Relaxed structures: P6/mmm CoSn(0001) on R-3c Al2O3(01-12)

2 cells of CoSn(0001) on 2 of Al2O3(01-12), with [11-20] along [01-1-1]; the film is strained by +4.8% and −2.2% in the plane and −0.6% along its normal. The learned potential PET-MAD placed the film on the substrate, for up to three pairs of terminations. DFT then relaxed up to 6 Å on each side of the interface, with the rest of the substrate held and the rest of the film rigid, and the same atoms of each slab alone.

The interface (40 Al, 18 Co, 60 O and 18 Sn atoms), relaxed in r2SCAN+rVV10:
136
Lattice="0 5.1145 0 -9.4981 0 0 0 0 43.2" pbc="T T F"
O -6.357 1.017 7.444
O -1.608 1.017 7.444
O -5.515 3.575 7.446
O -0.766 3.575 7.446
Al -4.884 0.123 7.853
Al -0.135 0.123 7.853
Al -6.988 2.68 7.853
Al -2.239 2.68 7.853
O -8.568 1.597 8.359
O -3.819 1.597 8.359
O -8.053 4.154 8.359
O -3.304 4.154 8.359
Al -7.141 0.474 9.134
Al -2.392 0.474 9.134
Al -9.48 3.032 9.135
Al -4.731 3.032 9.135
O -6.388 2.291 9.584
O -1.639 2.291 9.584
O -5.484 4.849 9.584
O -0.735 4.849 9.584
O -7.86 0.562 10.86
O -3.111 0.562 10.86
O -8.762 3.118 10.861
O -4.013 3.118 10.861
Al -7.122 2.348 11.246
Al -2.373 2.348 11.246
Al -4.75 4.905 11.247
Al -0.001 4.905 11.247
O -5.669 1.233 11.954
O -0.92 1.233 11.954
O -6.203 3.791 11.954
O -1.454 3.791 11.954
Al -7.124 0.119 12.662
Al -2.375 0.119 12.662
Al -4.749 2.676 12.662
Al 0 2.676 12.662
O -7.851 1.909 13.017
O -3.102 1.909 13.017
O -8.771 4.466 13.017
O -4.022 4.466 13.017
O -6.396 0.206 14.363
O -1.647 0.206 14.363
O -5.476 2.763 14.363
O -0.727 2.763 14.363
Al -7.124 1.996 14.718
Al -2.375 1.996 14.718
Al -4.749 4.553 14.718
Al 0 4.553 14.718
O -8.578 0.881 15.426
O -3.829 0.881 15.426
O -8.044 3.438 15.426
O -3.295 3.438 15.426
Al -4.749 2.323 16.134
Al 0 2.323 16.134
Al -7.124 4.881 16.134
Al -2.375 4.881 16.134
O -6.396 1.556 16.489
O -1.647 1.556 16.489
O -5.476 4.114 16.489
O -0.727 4.114 16.489
O -8.771 2.411 17.834
O -4.022 2.411 17.834
O -7.851 4.968 17.834
O -3.102 4.968 17.834
Al -7.124 1.643 18.19
Al -2.375 1.643 18.19
Al -4.749 4.201 18.19
Al 0 4.201 18.19
O -5.669 0.526 18.889
O -0.919 0.529 18.89
O -6.204 3.083 18.889
O -1.455 3.087 18.89
Al -4.745 1.965 19.596
Al -0.001 1.971 19.606
Al -7.128 4.522 19.596
Al -2.373 4.528 19.606
O -7.854 1.199 19.976
O -3.104 1.203 19.98
O -8.769 3.761 19.98
O -4.018 3.756 19.976
O -5.481 2.033 21.275
O -0.714 2.046 21.288
O -6.392 4.59 21.275
O -1.662 4.603 21.288
Al -7.136 1.278 21.679
Al -2.34 1.28 21.686
Al -4.737 3.835 21.678
Al -0.035 3.838 21.686
O -8.563 0.142 22.447
O -3.816 0.147 22.436
O -8.057 2.704 22.436
O -3.311 2.699 22.446
Al -4.808 1.609 23.012
Al -7.066 4.167 23.012
Al -0.021 1.654 23.143
Al -2.355 4.212 23.143
O -6.338 0.757 23.384
O -1.574 0.779 23.385
O -5.536 3.314 23.384
O -0.802 3.336 23.385
Co -5.904 0.981 25.338
Co -5.972 3.539 25.338
Co -1.236 0.865 25.365
Co -1.142 3.422 25.365
Co -8.304 2.215 25.523
Sn -3.506 2.232 25.546
Sn -8.369 4.789 25.546
Co -3.572 4.772 25.522
Sn -6.727 2.217 27.453
Sn -0.39 2.156 27.454
Sn -1.988 4.713 27.453
Sn -5.149 4.774 27.453
Co -5.943 0.917 29.543
Co -1.186 0.895 29.548
Co -8.311 2.188 29.531
Sn -3.561 2.187 29.507
Co -5.934 3.474 29.544
Co -1.192 3.452 29.548
Sn -8.316 4.744 29.507
Co -3.565 4.745 29.531
Sn -6.762 2.185 31.608
Sn -0.366 2.186 31.608
Sn -5.115 4.744 31.608
Sn -2.013 4.742 31.608
Co -5.947 0.902 33.683
Co -1.188 0.905 33.682
Co -8.314 2.189 33.662
Sn -3.569 2.185 33.709
Co -5.938 3.463 33.682
Co -1.198 3.459 33.683
Sn -8.318 4.743 33.709
Co -3.565 4.746 33.662
Sn -6.773 2.185 35.796
Sn -0.357 2.188 35.797
Sn -5.106 4.745 35.797
Sn -2.024 4.743 35.796

The strained slab of P6/mmm CoSn(0001) alone (18 Co and 18 Sn atoms), relaxed in r2SCAN+rVV10:
36
Lattice="0 5.1145 0 -9.4981 0 0 0 0 24" pbc="T T F"
Sn -3.57 2.192 6.63
Sn -8.319 4.749 6.63
Co -5.94 0.906 6.954
Co -1.197 0.909 6.954
Co -8.313 2.192 6.985
Co -5.946 3.466 6.954
Co -1.19 3.464 6.954
Co -3.564 4.749 6.985
Sn -6.773 2.186 8.963
Sn -0.357 2.186 8.962
Sn -5.106 4.743 8.962
Sn -2.024 4.743 8.963
Co -5.94 0.907 11.036
Co -1.19 0.908 11.037
Co -8.314 2.187 11.049
Sn -3.565 2.187 11.017
Co -5.939 3.465 11.037
Co -1.191 3.465 11.036
Sn -8.314 4.744 11.017
Co -3.565 4.745 11.049
Sn -6.762 2.187 13.114
Sn -0.366 2.188 13.114
Sn -5.115 4.745 13.114
Sn -2.013 4.744 13.114
Co -5.947 0.903 15.189
Co -1.189 0.907 15.189
Co -8.314 2.19 15.168
Sn -3.569 2.187 15.215
Co -5.938 3.464 15.189
Co -1.198 3.46 15.189
Sn -8.319 4.744 15.215
Co -3.565 4.747 15.168
Sn -6.773 2.187 17.302
Sn -0.358 2.189 17.303
Sn -5.107 4.746 17.303
Sn -2.024 4.744 17.302

The interface (40 Al, 18 Co, 60 O and 18 Sn atoms), relaxed in r2SCAN+rVV10:
136
Lattice="0 5.1145 0 -9.4981 0 0 0 0 43.2" pbc="T T F"
O -6.357 1.017 7.177
O -1.608 1.017 7.177
O -5.515 3.575 7.179
O -0.766 3.575 7.179
Al -4.884 0.123 7.586
Al -0.135 0.123 7.586
Al -6.988 2.68 7.586
Al -2.239 2.68 7.586
O -8.568 1.597 8.092
O -3.819 1.597 8.092
O -8.053 4.154 8.092
O -3.304 4.154 8.092
Al -7.141 0.474 8.867
Al -2.392 0.474 8.867
Al -9.48 3.032 8.868
Al -4.731 3.032 8.868
O -6.388 2.291 9.317
O -1.639 2.291 9.317
O -5.484 4.849 9.317
O -0.735 4.849 9.317
O -7.86 0.562 10.593
O -3.111 0.562 10.593
O -8.762 3.118 10.594
O -4.013 3.118 10.594
Al -7.122 2.348 10.979
Al -2.373 2.348 10.979
Al -4.75 4.905 10.98
Al -0.001 4.905 10.98
O -5.669 1.233 11.687
O -0.92 1.233 11.687
O -6.203 3.791 11.687
O -1.454 3.791 11.687
Al -7.124 0.119 12.395
Al -2.375 0.119 12.395
Al -4.749 2.676 12.395
Al 0 2.676 12.395
O -7.851 1.909 12.75
O -3.102 1.909 12.75
O -8.771 4.466 12.75
O -4.022 4.466 12.75
O -6.396 0.206 14.096
O -1.647 0.206 14.096
O -5.476 2.763 14.096
O -0.727 2.763 14.096
Al -7.124 1.996 14.451
Al -2.375 1.996 14.451
Al -4.749 4.553 14.451
Al 0 4.553 14.451
O -8.578 0.881 15.159
O -3.829 0.881 15.159
O -8.044 3.438 15.159
O -3.295 3.438 15.159
Al -4.749 2.323 15.867
Al 0 2.323 15.867
Al -7.124 4.881 15.867
Al -2.375 4.881 15.867
O -6.396 1.556 16.222
O -1.647 1.556 16.222
O -5.476 4.114 16.222
O -0.727 4.114 16.222
O -8.771 2.411 17.567
O -4.022 2.411 17.567
O -7.851 4.968 17.567
O -3.102 4.968 17.567
Al -7.124 1.643 17.923
Al -2.375 1.643 17.923
Al -4.749 4.201 17.923
Al 0 4.201 17.923
O -5.668 0.527 18.635
O -0.921 0.53 18.614
O -6.203 3.085 18.63
O -1.454 3.083 18.613
Al -9.491 1.966 19.333
Al -4.756 1.974 19.34
Al -2.375 4.522 19.313
Al -7.125 4.529 19.351
O -7.847 1.199 19.723
O -3.113 1.206 19.708
O -8.764 3.757 19.711
O -4.021 3.758 19.709
O -0.725 2.032 21
O -5.484 2.058 21.045
O -6.401 4.579 21.044
O -1.638 4.584 20.968
Al -2.375 1.298 21.402
Al -9.479 3.837 21.43
Al -4.756 3.842 21.413
Al -7.14 1.28 21.462
O -3.832 0.146 22.153
O -8.578 0.175 22.182
O -8.053 2.727 22.192
O -3.321 2.726 22.172
Al -2.273 4.197 22.67
Al -4.825 1.611 22.775
Al -0.107 1.648 22.788
Al -7.077 4.217 22.846
O -1.659 0.761 23.078
O -0.799 3.336 23.115
O -6.346 0.775 23.161
O -5.485 3.336 23.25
Sn -4.846 3.811 25.439
Sn -3.234 1.265 25.467
Sn -7.977 3.847 25.506
Sn -0.024 1.281 25.58
Sn -6.433 1.26 27.534
Co -1.687 1.268 27.525
Co -6.38 3.824 27.541
Sn -1.658 3.818 27.538
Co -4.09 2.515 27.597
Co -8.771 2.578 27.621
Co -8.783 5.081 27.62
Co -4.028 5.07 27.603
Sn -3.198 1.264 29.642
Sn -0.115 1.274 29.635
Sn -7.929 3.832 29.665
Sn -4.87 3.819 29.659
Sn -6.402 1.27 31.73
Co -1.651 1.271 31.73
Co -8.774 2.548 31.731
Co -4.028 2.547 31.731
Co -6.4 3.828 31.73
Sn -1.653 3.827 31.73
Co -8.777 5.105 31.731
Co -4.024 5.105 31.731
Sn -3.194 1.271 33.808
Sn -0.108 1.27 33.806
Sn -7.943 3.828 33.808
Sn -4.857 3.827 33.806
Co -1.65 1.27 35.789
Co -8.78 2.547 35.811
Co -4.024 2.548 35.811
Co -6.399 3.827 35.789
Co -8.774 5.106 35.811
Co -4.03 5.104 35.811
Sn -6.401 1.271 36.08
Sn -1.652 3.829 36.08

The strained slab of P6/mmm CoSn(0001) alone (18 Co and 18 Sn atoms), relaxed in r2SCAN+rVV10:
36
Lattice="0 5.1145 0 -9.4981 0 0 0 0 24" pbc="T T F"
Sn -3.209 1.301 6.691
Sn -0.103 1.302 6.691
Sn -7.958 3.86 6.691
Sn -4.852 3.858 6.69
Co -8.778 0.025 8.813
Co -4.031 0.023 8.813
Sn -6.405 1.302 8.761
Co -1.656 1.301 8.815
Co -8.782 2.582 8.813
Co -4.031 2.58 8.813
Co -6.405 3.858 8.814
Sn -1.656 3.859 8.761
Sn -3.203 1.302 10.877
Sn -0.109 1.302 10.877
Sn -7.952 3.859 10.877
Sn -4.858 3.859 10.877
Co -8.781 0.022 12.954
Co -4.029 0.022 12.953
Sn -6.407 1.302 12.952
Co -1.655 1.302 12.952
Co -8.778 2.579 12.953
Co -4.032 2.579 12.954
Co -6.404 3.86 12.952
Sn -1.658 3.859 12.952
Sn -3.198 1.302 15.03
Sn -0.112 1.302 15.029
Sn -7.947 3.86 15.03
Sn -4.862 3.859 15.029
Co -8.778 0.023 17.033
Co -4.035 0.021 17.033
Co -1.655 1.302 17.011
Co -8.784 2.578 17.033
Co -4.029 2.58 17.033
Co -6.404 3.859 17.011
Sn -6.405 1.303 17.302
Sn -1.656 3.86 17.302

The interface (40 Al, 18 Co, 60 O and 18 Sn atoms), relaxed in r2SCAN+rVV10:
136
Lattice="0 5.1145 0 -9.4981 0 0 0 0 44.8" pbc="T T F"
O -6.357 1.017 7.252
O -1.608 1.017 7.252
O -5.515 3.575 7.253
O -0.766 3.575 7.253
Al -4.884 0.123 7.66
Al -0.135 0.123 7.66
Al -6.988 2.68 7.66
Al -2.239 2.68 7.66
O -8.568 1.597 8.166
O -3.819 1.597 8.166
O -8.053 4.154 8.166
O -3.304 4.154 8.166
Al -7.141 0.474 8.941
Al -2.392 0.474 8.941
Al -9.48 3.032 8.942
Al -4.731 3.032 8.942
O -6.388 2.291 9.391
O -1.639 2.291 9.391
O -5.484 4.849 9.392
O -0.735 4.849 9.392
O -7.86 0.562 10.668
O -3.111 0.562 10.668
O -8.762 3.118 10.668
O -4.013 3.118 10.668
Al -7.122 2.348 11.053
Al -2.373 2.348 11.053
Al -4.75 4.905 11.055
Al -0.001 4.905 11.055
O -5.669 1.233 11.761
O -0.92 1.233 11.761
O -6.203 3.791 11.761
O -1.454 3.791 11.761
Al -7.124 0.119 12.469
Al -2.375 0.119 12.469
Al -4.749 2.676 12.469
Al 0 2.676 12.469
O -7.851 1.909 12.825
O -3.102 1.909 12.825
O -8.771 4.466 12.825
O -4.022 4.466 12.825
O -6.396 0.206 14.17
O -1.647 0.206 14.17
O -5.476 2.763 14.17
O -0.727 2.763 14.17
Al -7.124 1.996 14.525
Al -2.375 1.996 14.525
Al -4.749 4.553 14.525
Al 0 4.553 14.525
O -8.578 0.881 15.233
O -3.829 0.881 15.233
O -8.044 3.438 15.233
O -3.295 3.438 15.233
Al -4.749 2.323 15.941
Al 0 2.323 15.941
Al -7.124 4.881 15.941
Al -2.375 4.881 15.941
O -6.396 1.556 16.297
O -1.647 1.556 16.297
O -5.476 4.114 16.297
O -0.727 4.114 16.297
O -8.771 2.411 17.642
O -4.022 2.411 17.642
O -7.851 4.968 17.642
O -3.102 4.968 17.642
Al -7.124 1.643 17.997
Al -2.375 1.643 17.997
Al -4.749 4.201 17.997
Al 0 4.201 17.997
O -5.669 0.527 18.698
O -0.921 0.526 18.696
O -6.202 3.084 18.697
O -1.454 3.084 18.696
Al -9.497 1.966 19.4
Al -4.751 1.971 19.41
Al -7.12 4.527 19.408
Al -2.376 4.524 19.404
O -7.856 1.201 19.793
O -3.107 1.198 19.788
O -8.765 3.755 19.785
O -4.014 3.758 19.796
O -5.464 2.029 21.09
O -0.752 2.035 21.074
O -6.402 4.581 21.084
O -1.625 4.592 21.081
Al -7.115 1.279 21.514
Al -2.411 1.288 21.503
Al -9.465 3.844 21.495
Al -4.75 3.837 21.52
O -8.065 2.717 22.249
O -8.587 0.171 22.256
O -3.804 0.162 22.259
O -3.285 2.732 22.27
Al -0.118 1.632 22.769
Al -2.248 4.193 22.791
Al -4.864 1.644 22.876
Al -7.014 4.203 22.865
O -1.6 0.746 23.248
O -6.379 0.773 23.201
O -5.5 3.335 23.218
O -0.759 3.3 23.241
Sn -3.6 1.379 25.411
Sn -8.409 3.938 25.393
Sn -0.476 1.371 27.096
Sn -5.221 3.926 27.083
Co -7.515 2.57 27.338
Co -2.764 2.744 27.329
Co -0.54 3.931 27.333
Co -2.771 5.109 27.325
Co -7.514 0.177 27.353
Co -5.295 1.368 27.395
Sn -3.639 1.369 29.335
Sn -8.402 3.927 29.336
Sn -6.742 1.373 29.439
Sn -1.98 3.928 29.438
Co -7.564 0.091 31.46
Co -2.818 0.09 31.46
Co -5.191 1.371 31.459
Sn -0.444 1.37 31.459
Co -7.567 2.648 31.46
Co -2.815 2.648 31.46
Sn -5.193 3.928 31.459
Co -0.442 3.929 31.459
Sn -3.646 1.371 33.485
Sn -8.395 3.929 33.485
Sn -6.741 1.371 33.578
Sn -1.992 3.929 33.578
Co -7.595 0.019 35.583
Co -2.843 0.161 35.584
Co -5.11 1.373 35.56
Co -2.846 2.576 35.583
Co -7.592 2.718 35.584
Co -0.361 3.93 35.56
Sn -0.405 1.373 35.778
Sn -5.154 3.93 35.778
Sn -6.732 1.368 37.549
Sn -1.982 3.925 37.549

The strained slab of P6/mmm CoSn(0001) alone (18 Co and 18 Sn atoms), relaxed in r2SCAN+rVV10:
36
Lattice="0 5.1145 0 -9.4981 0 0 0 0 25.6" pbc="T T F"
Sn -3.636 1.364 6.729
Sn -8.385 3.922 6.729
Sn -0.436 1.365 8.459
Sn -5.186 3.922 8.459
Co -2.733 0.005 8.672
Co -7.483 0.168 8.672
Co -5.257 1.365 8.703
Co -7.481 2.564 8.672
Co -2.733 2.724 8.672
Co -0.507 3.922 8.704
Sn -3.617 1.365 10.678
Sn -8.366 3.923 10.678
Sn -6.711 1.366 10.777
Sn -1.962 3.922 10.777
Co -7.537 0.086 12.8
Co -2.792 0.085 12.8
Co -5.164 1.366 12.799
Sn -0.417 1.365 12.799
Co -7.541 2.643 12.8
Co -2.788 2.643 12.8
Sn -5.166 3.923 12.799
Co -0.415 3.924 12.799
Sn -3.619 1.366 14.825
Sn -8.368 3.924 14.825
Sn -6.714 1.366 14.917
Sn -1.965 3.924 14.917
Co -7.568 0.014 16.923
Co -2.816 0.156 16.924
Co -5.083 1.368 16.9
Co -2.819 2.571 16.923
Co -7.565 2.713 16.924
Co -0.334 3.925 16.9
Sn -0.378 1.367 17.118
Sn -5.127 3.925 17.118
Sn -6.705 1.363 18.888
Sn -1.956 3.92 18.888
